Relaxed point defects in Ga2O3 (Ia-3)

Each is one defect in a periodic cell, named by the atoms that it adds and removes. Nearby atoms may have rearranged, and its site needn't be the most stable one. Unless it was free, the lattice is the bulk crystal's, which may come from another functional.

O in place of one Ga atom (Ga31O49, charge -1), loosely relaxed in r2SCAN:
80
Lattice="0 0 -9.2638 0 9.2638 0 9.2638 0 0" pbc="T T T"
Ga 2.303 4.298 -9.254
Ga 2.388 8.934 -9.197
Ga 4.554 2.285 -8.933
Ga 0.043 6.926 -8.942
O 3.166 1.161 -8.338
O 3.454 7.611 -8.327
O 7.813 8.162 -8.268
O 8.215 1.452 -8.199
O 1.008 3.146 -8.182
O 6.07 3.481 -8.241
O 1.431 5.678 -8.235
O 5.659 6.055 -8.196
O 3.546 3.646 -7.82
O 8.185 5.613 -7.818
O 1.043 8.24 -7.786
O 5.825 0.904 -7.704
Ga 2.354 2.252 -6.963
Ga 6.989 6.901 -6.991
O 4.98 0.033 -6.893
Ga 6.987 2.355 -6.907
Ga 0.354 4.63 -6.945
Ga 4.932 4.628 -6.947
Ga 2.362 7.008 -6.927
Ga 8.933 9.258 -6.946
O 5.835 8.363 -6.183
O 1.04 1.012 -6.106
O 8.181 3.644 -6.079
O 3.548 5.61 -6.072
O 5.657 3.201 -5.696
O 1.425 3.581 -5.654
O 6.069 5.781 -5.654
O 1.012 6.112 -5.708
O 8.215 7.802 -5.697
O 7.812 1.093 -5.626
O 3.436 1.661 -5.558
O 3.174 8.101 -5.552
Ga 0.041 2.328 -4.951
Ga 4.553 6.966 -4.954
Ga 2.388 0.326 -4.694
Ga 6.929 4.322 -4.628
Ga 2.302 4.957 -4.636
Ga 7.004 8.976 -4.569
Ga 4.584 2.342 -4.295
Ga 0.02 6.961 -4.305
O 6.102 1.084 -3.573
O 1.03 1.46 -3.558
O 8.237 3.178 -3.556
O 3.132 3.593 -3.567
O 7.791 5.707 -3.619
O 5.673 7.814 -3.632
O 1.455 8.208 -3.607
O 3.612 6.088 -3.541
O 5.687 3.612 -3.164
O 1.057 5.656 -3.174
O 8.202 8.241 -3.154
O 3.585 1.033 -3.118
Ga 2.315 2.299 -2.31
Ga 6.94 2.325 -2.3
Ga 4.263 4.626 -2.312
Ga 8.937 4.628 -2.315
Ga 6.939 6.931 -2.33
Ga 2.314 6.956 -2.319
Ga 0.375 9.258 -2.314
Ga 4.959 9.258 -2.315
O 8.204 1.015 -1.48
O 1.057 3.598 -1.454
O 5.688 5.642 -1.466
O 3.584 8.222 -1.506
O 3.613 3.166 -1.083
O 3.134 5.664 -1.058
O 8.238 6.077 -1.077
O 1.032 7.793 -1.069
O 6.104 8.172 -1.056
O 1.454 1.048 -1.023
O 5.678 1.439 -0.992
O 7.792 3.55 -1.012
Ga 0.019 2.295 -0.325
Ga 4.587 6.915 -0.334
Ga 7.009 0.278 -0.062
Ga 6.929 4.935 -0.005

O in place of one Ga atom (Ga31O49, charge -3), loosely relaxed in r2SCAN:
80
Lattice="0 0 -9.2638 0 9.2638 0 9.2638 0 0" pbc="T T T"
Ga 6.937 0.338 -9.251
Ga 2.335 8.96 -9.254
Ga 2.317 4.269 -9.246
Ga 4.538 2.322 -8.917
Ga 0.023 6.946 -8.931
O 3.32 0.984 -8.373
O 0.863 3.355 -8.411
O 6.167 3.557 -8.266
O 1.487 5.773 -8.279
O 8.274 1.435 -8.202
O 5.699 6.103 -8.231
O 3.609 7.736 -8.213
O 7.805 8.184 -8.249
O 3.661 3.769 -7.997
O 5.754 1.021 -7.803
O 8.219 5.66 -7.803
O 1.079 8.267 -7.814
Ga 8.95 0.002 -6.951
Ga 4.265 0.069 -6.963
Ga 6.956 2.316 -6.995
Ga 0.368 4.553 -7.04
Ga 4.964 4.622 -6.998
Ga 2.323 6.939 -6.969
Ga 6.961 6.934 -6.961
O 8.203 3.552 -6.156
O 3.619 5.681 -6.117
O 5.687 8.216 -6.129
O 1.774 3.66 -6.02
O 0.942 0.907 -5.93
O 7.68 1.035 -5.675
O 5.649 3.173 -5.735
O 6.128 5.686 -5.679
O 1.046 6.108 -5.71
O 8.227 7.778 -5.697
O 3.141 8.147 -5.687
O 3.746 1.293 -5.617
Ga 4.623 6.958 -5.014
Ga 9.158 2.136 -4.916
Ga 2.307 0.357 -4.717
O 0.951 3.674 -4.741
Ga 6.963 4.254 -4.687
Ga 2.364 5.007 -4.652
Ga 6.906 8.896 -4.65
Ga 4.62 2.295 -4.339
Ga 0.042 6.961 -4.312
O 3.223 3.566 -3.675
O 6.079 1.028 -3.586
O 8.118 3.075 -3.579
O 7.807 5.657 -3.632
O 3.619 6.106 -3.58
O 5.654 7.769 -3.581
O 1.493 8.197 -3.622
O 0.971 1.385 -3.477
O 5.687 3.6 -3.187
O 8.197 8.22 -3.172
O 3.536 1.025 -3.122
O 1.05 5.753 -3.116
Ga 2.291 2.314 -2.375
Ga 8.937 4.599 -2.395
Ga 4.944 0.016 -2.303
Ga 6.896 2.306 -2.305
Ga 4.283 4.597 -2.334
Ga 6.952 6.929 -2.327
Ga 2.317 6.962 -2.323
Ga 0.343 9.25 -2.302
O 1.058 3.582 -1.628
O 8.163 0.996 -1.462
O 5.697 5.642 -1.489
O 3.572 8.213 -1.483
O 3.579 3.145 -1.151
O 5.637 1.472 -1.059
O 7.789 3.57 -1.078
O 3.161 5.682 -1.062
O 8.241 6.101 -1.076
O 1.025 7.817 -1.069
O 1.441 1.075 -0.993
O 6.094 8.192 -1.035
Ga 9.259 2.312 -0.376
Ga 4.615 6.916 -0.344
Ga 6.983 4.957 -0.009

O in place of one Ga atom (Ga31O49, charge -5), loosely relaxed in r2SCAN:
80
Lattice="0 0 -9.2638 0 9.2638 0 9.2638 0 0" pbc="T T T"
Ga 6.9 0.428 -9.199
Ga 2.344 4.25 -9.194
Ga 6.978 5.006 -9.212
Ga 2.413 9.028 -9.117
Ga 4.414 1.913 -8.88
Ga 0.059 6.996 -8.885
O 3.433 7.614 -8.372
O 1.451 5.698 -8.214
O 5.666 6.17 -8.211
O 7.803 8.245 -8.229
O 8.313 1.481 -8.129
O 0.97 3.244 -8.121
O 6.255 3.713 -8.082
O 2.821 1.177 -8.008
O 5.745 1.081 -7.782
O 3.597 3.599 -7.785
O 8.208 5.74 -7.753
O 1.031 8.232 -7.714
Ga 5.001 4.62 -6.965
Ga 8.921 0.017 -6.905
Ga 6.89 2.308 -6.937
Ga 0.311 4.675 -6.911
Ga 2.386 7 -6.942
Ga 6.904 7.028 -6.938
Ga 2.313 2.37 -6.795
O 3.576 5.613 -6.15
O 0.988 1.008 -5.977
O 8.206 3.617 -6.027
O 5.757 8.208 -6.044
O 6.121 5.667 -5.667
O 1.034 6.075 -5.666
O 8.298 7.824 -5.675
O 7.745 1.09 -5.59
O 5.654 3.146 -5.636
O 1.42 3.584 -5.573
O 3.462 1.633 -5.522
O 3.103 8.053 -5.517
Ga 4.636 7.013 -4.998
Ga 9.247 2.281 -4.892
Ga 2.383 0.304 -4.676
Ga 6.934 4.304 -4.618
Ga 2.385 4.932 -4.638
Ga 6.874 8.91 -4.641
Ga 4.614 2.283 -4.251
Ga 0.026 6.977 -4.285
O 3.675 5.938 -3.652
O 7.833 5.689 -3.578
O 5.746 7.726 -3.58
O 1.444 8.183 -3.569
O 6.061 1.039 -3.519
O 1.013 1.457 -3.488
O 8.248 3.175 -3.513
O 3.151 3.51 -3.519
O 3.533 0.936 -3.177
O 5.719 3.618 -3.151
O 1.083 5.628 -3.155
O 8.219 8.24 -3.132
Ga 6.99 2.331 -2.282
Ga 4.293 4.576 -2.268
Ga 8.968 4.639 -2.258
Ga 2.312 6.861 -2.322
Ga 6.954 6.978 -2.29
Ga 0.361 9.262 -2.274
Ga 2.379 2.209 -2.218
Ga 4.886 9.251 -2.185
O 3.825 7.727 -1.889
O 8.239 1.033 -1.452
O 1.094 3.599 -1.423
O 5.747 5.616 -1.434
O 1.392 1.079 -0.956
O 3.619 3.111 -1.019
O 7.88 3.637 -0.973
O 3.131 5.559 -1.038
O 8.287 6.156 -1.039
O 1.121 7.817 -1.028
O 6.16 8.244 -1.011
O 5.921 1.748 -0.938
O 3.918 0.48 -0.691
Ga 4.611 6.944 -0.371
Ga 0.024 2.324 -0.286

O in place of one Ga atom (Ga31O49, charge +2, atomic moments summing to 2.6 μB), loosely relaxed in r2SCAN:
80
Lattice="0 0 -9.2638 0 9.2638 0 9.2638 0 0" pbc="T T T"
Ga 2.335 8.831 -9.252
Ga 4.608 2.393 -8.982
Ga 0.008 6.922 -8.973
O 3.115 1.162 -8.411
O 1.418 5.691 -8.268
O 3.495 7.682 -8.253
O 7.787 8.163 -8.268
O 8.15 1.452 -8.19
O 0.997 3.157 -8.16
O 6.067 3.483 -8.23
O 5.647 6.057 -8.201
O 3.532 3.627 -7.823
O 8.176 5.602 -7.843
O 1.032 8.236 -7.812
O 5.68 0.865 -7.675
Ga 2.297 6.927 -6.983
Ga 7.007 6.86 -7.005
Ga 8.907 9.262 -6.95
Ga 2.298 2.339 -6.915
Ga 7.005 2.4 -6.895
Ga 0.324 4.631 -6.95
Ga 4.922 4.632 -6.95
O 4.882 9.262 -6.948
O 5.674 8.385 -6.221
O 1.032 1.028 -6.093
O 8.176 3.658 -6.06
O 3.534 5.638 -6.078
O 5.647 3.205 -5.697
O 6.069 5.778 -5.668
O 0.994 6.102 -5.743
O 8.151 7.808 -5.712
O 7.787 1.098 -5.633
O 3.495 1.59 -5.647
O 1.417 3.573 -5.631
O 3.106 8.099 -5.481
Ga 0.006 2.339 -4.929
Ga 4.607 6.87 -4.916
Ga 2.336 0.437 -4.654
Ga 6.931 4.324 -4.61
Ga 2.289 4.95 -4.624
Ga 7.053 8.999 -4.518
Ga 4.609 2.346 -4.294
Ga 9.258 6.93 -4.341
O 5.698 7.826 -3.68
O 1.535 8.165 -3.723
O 3.148 3.573 -3.596
O 7.801 5.717 -3.633
O 6.112 1.086 -3.539
O 1.024 1.442 -3.513
O 8.249 3.182 -3.539
O 3.625 6.071 -3.537
O 5.7 3.613 -3.165
O 1.064 5.659 -3.192
O 8.26 8.244 -3.173
O 3.578 1.043 -3.15
Ga 0.378 0.002 -2.316
Ga 2.326 2.332 -2.301
Ga 6.954 2.341 -2.296
Ga 4.292 4.631 -2.317
Ga 8.948 4.631 -2.319
Ga 2.327 6.93 -2.337
Ga 6.956 6.92 -2.34
Ga 4.952 9.263 -2.319
O 8.254 1.02 -1.466
O 5.701 5.648 -1.469
O 3.578 8.22 -1.487
O 1.063 3.602 -1.444
O 3.621 3.189 -1.097
O 8.251 6.08 -1.099
O 1.023 7.818 -1.129
O 6.112 8.174 -1.098
O 5.694 1.435 -0.954
O 7.799 3.546 -1.005
O 3.148 5.69 -1.038
O 1.526 1.091 -0.925
Ga 9.256 2.332 -0.298
Ga 4.609 6.917 -0.34
Ga 7.051 0.262 -0.118
Ga 2.289 4.314 -0.011
Ga 6.93 4.937 -0.026

O in place of one Ga atom (Ga31O49, charge -2, atomic moments summing to 0.9 μB), loosely relaxed in r2SCAN:
80
Lattice="0 0 -9.2638 0 9.2638 0 9.2638 0 0" pbc="T T T"
Ga 2.316 4.293 -9.253
Ga 6.921 0.355 -9.241
Ga 2.336 8.962 -9.241
Ga 4.547 2.317 -8.907
Ga 0.002 6.979 -8.948
O 3.316 0.992 -8.361
O 0.813 3.409 -8.415
O 1.462 5.79 -8.29
O 7.793 8.201 -8.251
O 8.277 1.447 -8.187
O 6.181 3.571 -8.237
O 5.666 6.107 -8.219
O 3.595 7.735 -8.196
O 3.67 3.784 -8.014
O 5.753 1.038 -7.789
O 8.171 5.692 -7.823
O 1.069 8.259 -7.813
Ga 0.299 4.65 -7.082
Ga 4.259 0.079 -6.957
Ga 6.969 2.33 -6.977
Ga 4.958 4.625 -6.979
Ga 2.315 6.925 -6.969
Ga 6.923 6.96 -6.967
Ga 8.942 9.257 -6.951
O 1.832 3.413 -6.389
O 8.27 3.583 -6.106
O 3.558 5.619 -6.063
O 5.673 8.229 -6.119
O 0.929 0.854 -5.897
O 7.681 1.049 -5.666
O 5.668 3.177 -5.72
O 6.102 5.699 -5.673
O 1.001 5.997 -5.721
O 8.219 7.771 -5.705
O 3.128 8.122 -5.677
O 3.739 1.292 -5.599
O 1.339 3.448 -5.084
Ga 4.612 6.96 -4.999
Ga 9.164 2.115 -4.907
Ga 2.31 0.342 -4.702
Ga 6.959 4.279 -4.669
Ga 2.348 5.055 -4.565
Ga 6.9 8.904 -4.646
Ga 4.634 2.289 -4.324
Ga 0.006 6.951 -4.318
O 6.089 1.044 -3.579
O 8.192 3.116 -3.589
O 3.218 3.588 -3.64
O 7.801 5.675 -3.621
O 5.647 7.786 -3.575
O 1.471 8.172 -3.628
O 0.985 1.408 -3.461
O 3.625 6.131 -3.547
O 5.705 3.606 -3.184
O 1.061 5.693 -3.159
O 8.19 8.23 -3.175
O 3.54 1.029 -3.11
Ga 8.923 4.609 -2.351
Ga 4.946 0.023 -2.288
Ga 2.308 2.299 -2.325
Ga 6.915 2.311 -2.31
Ga 4.295 4.602 -2.31
Ga 6.941 6.949 -2.322
Ga 2.314 6.973 -2.31
Ga 0.335 9.255 -2.305
O 1.065 3.593 -1.588
O 8.165 1.005 -1.459
O 5.696 5.649 -1.476
O 3.563 8.227 -1.468
O 5.644 1.483 -1.054
O 3.589 3.15 -1.138
O 7.78 3.573 -1.076
O 3.152 5.693 -1.057
O 8.242 6.103 -1.086
O 1.015 7.823 -1.083
O 1.434 1.078 -0.975
O 6.087 8.198 -1.025
Ga 9.245 2.298 -0.37
Ga 4.604 6.93 -0.334
Ga 6.955 4.965 -0.013

O in place of one Ga atom (Ga31O49, charge -4, atomic moments summing to 0.9 μB), loosely relaxed in r2SCAN:
80
Lattice="0 0 -9.2638 0 9.2638 0 9.2638 0 0" pbc="T T T"
Ga 6.923 0.39 -9.202
Ga 2.341 4.26 -9.188
Ga 6.966 4.992 -9.214
Ga 2.329 8.998 -9.05
Ga 4.455 1.967 -8.885
Ga 0.04 6.972 -8.874
O 3.408 7.581 -8.346
O 1.438 5.69 -8.204
O 5.669 6.148 -8.189
O 7.819 8.226 -8.224
O 2.888 1.206 -8.078
O 8.304 1.477 -8.148
O 0.98 3.226 -8.124
O 6.19 3.662 -8.148
O 5.758 1.074 -7.829
O 3.585 3.623 -7.778
O 8.196 5.71 -7.751
O 1.03 8.235 -7.708
Ga 4.995 4.624 -6.953
Ga 8.924 0.024 -6.903
Ga 6.892 2.304 -6.948
Ga 0.314 4.661 -6.907
Ga 2.38 6.982 -6.906
Ga 6.91 7.018 -6.924
Ga 2.331 2.363 -6.815
O 8.194 3.613 -6.051
O 3.579 5.606 -6.094
O 1.016 1.022 -6.009
O 5.767 8.208 -6.039
O 5.658 3.161 -5.653
O 1.031 6.082 -5.664
O 8.301 7.822 -5.672
O 7.775 1.088 -5.616
O 1.425 3.586 -5.578
O 6.117 5.679 -5.647
O 3.468 1.633 -5.526
O 3.09 8.061 -5.504
Ga 4.629 7.041 -4.987
Ga 9.261 2.293 -4.917
Ga 2.395 0.311 -4.66
Ga 6.895 8.917 -4.657
Ga 6.943 4.307 -4.624
Ga 2.373 4.95 -4.62
Ga 4.622 2.299 -4.267
Ga 0.031 6.979 -4.28
O 6.111 1.075 -3.576
O 7.824 5.7 -3.58
O 3.658 6.007 -3.593
O 5.73 7.776 -3.552
O 1.027 1.456 -3.509
O 8.26 3.18 -3.525
O 3.154 3.547 -3.514
O 1.451 8.193 -3.542
O 5.718 3.623 -3.151
O 3.576 0.986 -3.142
O 1.078 5.635 -3.148
O 8.219 8.245 -3.133
Ga 0.361 -0.001 -2.269
Ga 6.993 2.338 -2.292
Ga 4.301 4.592 -2.265
Ga 8.959 4.637 -2.27
Ga 2.3 6.874 -2.301
Ga 6.957 6.969 -2.291
Ga 4.996 0.052 -2.231
Ga 2.351 2.234 -2.238
O 3.816 7.823 -1.843
O 8.22 1.03 -1.447
O 1.088 3.605 -1.42
O 5.732 5.635 -1.427
O 5.822 1.613 -1.051
O 1.39 1.071 -0.961
O 3.616 3.082 -1.009
O 7.854 3.608 -0.987
O 3.139 5.576 -1.036
O 8.287 6.127 -1.038
O 1.11 7.804 -1.007
O 6.17 8.218 -1
O 3.873 0.278 -0.69
Ga 0.026 2.321 -0.284
Ga 4.63 6.968 -0.32

Ga in place of one O atom (Ga33O47, charge +1), loosely relaxed in r2SCAN:
80
Lattice="0 0 -9.2638 0 9.2638 0 9.2638 0 0" pbc="T T T"
Ga 4.614 2.375 -8.965
Ga 0.005 6.942 -8.945
O 3.237 0.955 -8.388
O 6.136 3.58 -8.371
O 1.426 5.704 -8.269
O 3.57 7.648 -8.252
O 8.198 1.46 -8.193
O 1.015 3.155 -8.169
O 5.709 6.148 -8.248
O 7.804 8.215 -8.246
O 3.609 3.829 -8.027
O 8.196 5.677 -7.803
O 1.059 8.262 -7.82
O 5.493 1.274 -7.459
Ga 4.319 9.023 -7.201
Ga 4.954 4.806 -7.093
Ga 2.243 2.331 -6.975
Ga 7.012 2.448 -7.024
Ga 2.259 6.953 -6.963
Ga 8.92 0.014 -6.925
Ga 0.323 4.671 -6.932
Ga 6.987 6.962 -6.941
O 5.708 8.233 -6.175
O 8.169 3.657 -6.085
O 3.551 5.742 -6.126
O 1.062 1.014 -6.048
Ga 4.313 2.065 -6.014
O 5.621 3.437 -5.924
O 1.02 6.142 -5.715
O 8.248 7.849 -5.698
O 3.198 8.39 -5.724
O 7.762 1.132 -5.631
O 1.369 3.618 -5.617
O 6.119 5.795 -5.642
Ga 4.658 6.968 -4.99
Ga 9.244 2.34 -4.943
Ga 6.917 4.339 -4.657
Ga 2.237 0.294 -4.586
Ga 2.326 4.954 -4.64
Ga 6.955 8.964 -4.626
Ga 9.251 6.941 -4.309
Ga 4.726 2.118 -3.863
O 1.008 1.449 -3.55
O 8.247 3.183 -3.554
O 3.131 3.557 -3.579
O 7.808 5.696 -3.627
O 3.618 6.098 -3.612
O 5.665 7.811 -3.601
O 1.461 8.152 -3.627
O 6.228 0.97 -3.338
O 5.743 3.571 -3.155
O 1.07 5.643 -3.194
O 8.208 8.225 -3.168
O 3.495 0.893 -3.07
Ga 4.278 4.606 -2.354
Ga 2.316 6.911 -2.354
Ga 6.962 6.92 -2.355
Ga 2.282 2.317 -2.301
Ga 8.959 4.627 -2.338
Ga 0.34 9.234 -2.321
Ga 7.04 2.325 -2.24
Ga 4.993 9.156 -2.234
O 5.704 5.621 -1.52
O 3.574 8.158 -1.469
O 8.247 1.001 -1.444
O 1.088 3.621 -1.439
O 3.651 3.105 -1.169
O 3.155 5.671 -1.091
O 8.25 6.089 -1.089
O 1.024 7.782 -1.096
O 1.442 1.068 -1.028
O 7.873 3.556 -1.022
O 6.126 8.13 -1.024
O 5.713 1.399 -0.909
Ga 4.625 6.854 -0.4
Ga 0.035 2.308 -0.314
Ga 7.063 0.28 -0.098
Ga 2.297 8.899 -0.069
Ga 2.306 4.333 -0.045
Ga 6.982 4.975 -0.043

Ga in place of one O atom (Ga33O47, charge +3), loosely relaxed in r2SCAN:
80
Lattice="0 0 -9.2638 0 9.2638 0 9.2638 0 0" pbc="T T T"
Ga 4.655 2.351 -8.978
Ga 9.251 6.941 -8.945
O 0.953 3.204 -8.256
O 3.561 7.703 -8.256
O 3.111 0.999 -8.181
O 8.216 1.442 -8.21
O 6.098 3.593 -8.215
O 1.462 5.674 -8.247
O 5.66 6.124 -8.21
O 7.78 8.2 -8.244
O 8.194 5.661 -7.804
O 1.048 8.217 -7.802
O 5.54 1.171 -7.568
O 3.654 3.408 -7.564
Ga 2.006 2.245 -7.097
Ga 4.326 8.956 -7.112
Ga 7.077 2.373 -6.982
Ga 4.99 4.767 -6.994
Ga 0.315 4.676 -6.92
Ga 2.263 6.929 -6.943
Ga 6.983 6.925 -6.937
Ga 8.907 9.211 -6.926
Ga 4.303 2.054 -6.279
O 1.094 0.971 -6.056
O 8.195 3.636 -6.07
O 3.557 5.693 -6.12
O 5.721 8.182 -6.128
O 1.446 3.524 -5.671
O 6.098 5.668 -5.65
O 1.019 6.081 -5.699
O 8.243 7.795 -5.695
O 3.19 8.291 -5.683
O 7.821 1.079 -5.648
O 5.678 3.147 -5.636
Ga 9.25 2.318 -4.912
Ga 4.647 6.932 -4.947
Ga 2.257 0.272 -4.588
Ga 6.979 4.326 -4.598
Ga 2.31 4.939 -4.637
Ga 6.964 8.939 -4.618
Ga 9.253 6.932 -4.296
Ga 4.682 2.338 -3.966
O 7.802 5.717 -3.609
O 3.607 6.083 -3.584
O 5.659 7.809 -3.581
O 1.45 8.153 -3.624
O 6.115 1.068 -3.522
O 1.007 1.434 -3.548
O 8.232 3.176 -3.544
O 3.165 3.553 -3.548
O 3.538 0.982 -3.22
O 1.072 5.632 -3.184
O 8.186 8.243 -3.17
O 5.725 3.637 -3.084
Ga 2.27 2.3 -2.304
Ga 6.988 2.32 -2.274
Ga 4.284 4.682 -2.302
Ga 8.923 4.65 -2.323
Ga 2.301 6.935 -2.341
Ga 6.955 6.946 -2.324
Ga 0.328 9.228 -2.318
Ga 4.964 9.2 -2.314
O 8.209 1.007 -1.478
O 1.042 3.598 -1.499
O 5.699 5.66 -1.464
O 3.549 8.234 -1.478
O 8.241 6.085 -1.076
O 1.011 7.791 -1.082
O 1.456 1.072 -1.013
O 5.674 1.427 -0.989
O 3.563 3.188 -0.994
O 7.802 3.552 -1.003
O 3.147 5.704 -1.046
O 6.095 8.179 -1.032
Ga 9.229 2.306 -0.378
Ga 4.635 6.921 -0.385
Ga 7.04 0.28 -0.094
Ga 2.199 4.343 -0.115
Ga 6.959 4.974 -0.011
Ga 2.276 8.903 -0.03

Ga in place of one O atom (Ga33O47, charge +5), loosely relaxed in r2SCAN:
80
Lattice="0 0 -9.2638 0 9.2638 0 9.2638 0 0" pbc="T T T"
Ga 0.009 6.946 -8.92
O 3.56 7.8 -8.286
O 0.889 3.252 -8.21
O 1.442 5.71 -8.236
O 5.677 6.178 -8.231
O 7.784 8.17 -8.227
O 8.257 1.429 -8.148
O 6.179 3.611 -8.143
O 3.668 3.724 -7.971
O 5.565 1.054 -7.752
O 8.184 5.647 -7.777
O 1.063 8.257 -7.777
O 3.006 1.064 -7.538
Ga 4.931 4.905 -7.06
Ga 4.404 8.89 -7.065
Ga 1.614 2.138 -6.996
Ga 4.265 2.25 -7.029
Ga 7.065 2.288 -6.923
Ga 0.274 4.674 -6.891
Ga 2.234 6.949 -6.926
Ga 7.001 6.898 -6.91
Ga 8.851 9.143 -6.892
O 3.522 5.726 -6.125
O 5.754 8.13 -6.087
O 8.101 3.603 -5.996
O 0.953 0.853 -5.866
O 5.289 2.86 -5.72
O 6.06 5.573 -5.655
O 1.006 6.037 -5.678
O 8.239 7.748 -5.662
O 7.754 1.045 -5.615
O 1.393 3.448 -5.646
O 3.225 8.289 -5.644
Ga 4.634 6.92 -4.916
Ga 9.192 2.24 -4.8
Ga 2.295 4.917 -4.636
Ga 6.965 8.897 -4.576
Ga 2.215 0.176 -4.529
Ga 7.027 4.377 -4.548
Ga 9.258 6.903 -4.261
Ga 4.71 2.355 -4.026
O 3.171 3.523 -3.646
O 7.829 5.732 -3.57
O 3.593 6.075 -3.586
O 5.664 7.774 -3.565
O 1.428 8.087 -3.586
O 6.129 1.062 -3.535
O 8.288 3.192 -3.483
O 3.571 0.975 -3.404
O 1.002 1.383 -3.428
O 5.779 3.667 -3.202
O 1.093 5.591 -3.162
O 8.183 8.248 -3.144
Ga 4.307 4.723 -2.398
Ga 4.969 9.193 -2.367
Ga 2.29 2.312 -2.321
Ga 7.065 2.282 -2.322
Ga 8.968 4.652 -2.267
Ga 2.297 6.904 -2.313
Ga 6.971 6.955 -2.296
Ga 0.32 9.195 -2.267
O 5.72 5.637 -1.46
O 3.546 8.268 -1.515
O 8.266 1.001 -1.414
O 1.09 3.592 -1.432
O 3.658 3.225 -1.209
O 5.755 1.453 -1.083
O 8.274 6.099 -1.056
O 1.012 7.802 -1.066
O 7.787 3.549 -0.982
O 3.177 5.727 -1.033
O 6.092 8.204 -1.034
O 1.599 1.129 -0.856
Ga 9.243 2.316 -0.352
Ga 4.645 6.953 -0.422
Ga 5.014 2.769 -0.104
Ga 2.265 4.366 -0.052
Ga 7.023 0.276 -0.042
Ga 7.026 5.032 -0.006
Ga 2.271 8.863 -0.037

Ga in place of one O atom (Ga33O47, charge -1), loosely relaxed in r2SCAN:
80
Lattice="0 0 -9.2638 0 9.2638 0 9.2638 0 0" pbc="T T T"
Ga 4.632 2.331 -9.042
Ga 0.025 6.942 -8.925
O 3.224 1.14 -8.547
O 6.128 3.521 -8.378
O 8.376 1.436 -8.161
O 1.018 3.224 -8.157
O 1.447 5.748 -8.219
O 5.696 6.092 -8.213
O 7.867 8.153 -8.248
O 3.657 7.797 -8.149
O 5.877 0.945 -7.995
O 3.626 3.82 -8.028
O 8.197 5.62 -7.806
O 1.129 8.283 -7.797
Ga 6.989 2.299 -7.065
Ga 2.28 2.382 -7
Ga 4.965 4.667 -7.033
Ga 4.481 9.191 -7.049
Ga 0.312 4.658 -6.897
Ga 7.003 6.888 -6.935
Ga 2.322 6.997 -6.901
Ga 8.969 9.242 -6.922
O 8.136 3.588 -6.116
O 3.549 5.648 -6.092
O 5.765 8.098 -6.127
O 1.079 0.975 -6.004
O 5.629 3.161 -5.962
Ga 4.158 1.828 -5.903
O 7.768 1.057 -5.672
O 6.085 5.645 -5.651
O 1.019 6.145 -5.689
O 8.266 7.796 -5.694
O 1.293 3.638 -5.554
O 3.145 8.166 -5.528
Ga 9.237 2.3 -4.962
Ga 4.611 6.925 -4.968
Ga 6.904 4.238 -4.675
Ga 6.907 8.927 -4.659
Ga 2.27 0.288 -4.551
Ga 2.285 4.962 -4.619
Ga 9.242 6.94 -4.28
Ga 4.529 2.258 -3.815
O 8.203 3.148 -3.572
O 7.769 5.665 -3.626
O 3.585 6.099 -3.557
O 5.634 7.773 -3.573
O 1.416 8.185 -3.559
O 6.158 0.988 -3.495
O 0.965 1.459 -3.52
O 3.014 3.634 -3.463
O 5.681 3.626 -3.176
O 8.169 8.214 -3.161
O 1.033 5.671 -3.149
O 3.431 0.915 -2.956
Ga 6.975 2.284 -2.299
Ga 8.907 4.628 -2.335
Ga 4.237 4.668 -2.3
Ga 2.298 6.948 -2.309
Ga 6.93 6.916 -2.342
Ga 0.291 9.244 -2.293
Ga 4.984 9.202 -2.263
Ga 2.213 2.331 -2.241
O 5.682 5.641 -1.477
O 8.169 0.993 -1.434
O 1.033 3.653 -1.401
O 3.579 8.177 -1.432
O 5.622 1.476 -1.16
O 3.603 3.183 -1.15
O 7.817 3.543 -1.051
O 8.235 6.084 -1.072
O 1.023 7.805 -1.052
O 1.359 1.074 -1.009
O 3.139 5.735 -1.018
O 6.116 8.151 -1.017
Ga 0.007 2.329 -0.299
Ga 4.629 6.922 -0.313
Ga 7.024 0.271 -0.046
Ga 2.308 4.362 -0.004
Ga 6.952 4.95 -0.038
Ga 2.341 8.958 -0.022
